Tetragonal NaLiAl2Se4 from first principles

This crystal was built from NaLiSc2Te4 (P4/mmm; itself a randomly generated crystal) by replacing Te by Se, then replacing Sc by Al.

We optimised the atoms and lattice with plane-wave PBE in VASP, keeping the symmetry. We then ran MS2 (GPAW) on the result. For comparison we relaxed it with the machine-learned potential PET-OMAD-S.

Computing times, on virtual CPUs of a shared server
Method | k-points | One run
PBE (VASP) | 7×7×7 | not given
MS2 (GPAW) | 7×7×7 | 2.9 min on 2 CPUs
PET-OMAD-S | n/a | under 1 s on 1 CPU
One run is the wall time to compute the 8-atom cell from scratch, at fixed geometry with those k-points, plus any analysis of its bands, orbitals and charges, which differs between methods.

A machine-learned potential finds that this structure, once disturbed, distorts and gains at least 245 meV per atom. The density of states is a broadened average over interpolated bands, and can be 20% or more from the value at the Fermi level itself.

Formation energy (eV/atom): PBE gives −0.702, PET-OMAD-S gives −0.715
Volume per atom (Å³): PBE gives 19.69, PET-OMAD-S gives 18.94
Bulk modulus (GPa): PBE gives 56, PET-OMAD-S gives 61
Density of states at E_F (states/eV per atom): PBE gives 0.36, MS2 gives 0.28
Shear modulus (GPa): PBE gives 31, PET-OMAD-S gives 34

It has no band gap in PBE, and the states at the Fermi level are mainly Se p.

At 0 K, PET-OMAD-S finds it unstable, with imaginary vibration at the zone centre (down to 75i cm⁻¹).

{"space_group": "P4/mmm (No. 123)", "abc_angstrom": [5.473, 5.473, 5.258], "angles": [90, 90, 90], "sites": [["Li", "1b", 0, 0, 0.5], ["Na", "1d", 0.5, 0.5, 0.5], ["Al", "2f", 0, 0.5, 0], ["Se", "1c", 0.5, 0.5, 0], ["Se", "2e", 0, 0.5, 0.5], ["Se", "1a", 0, 0, 0]]}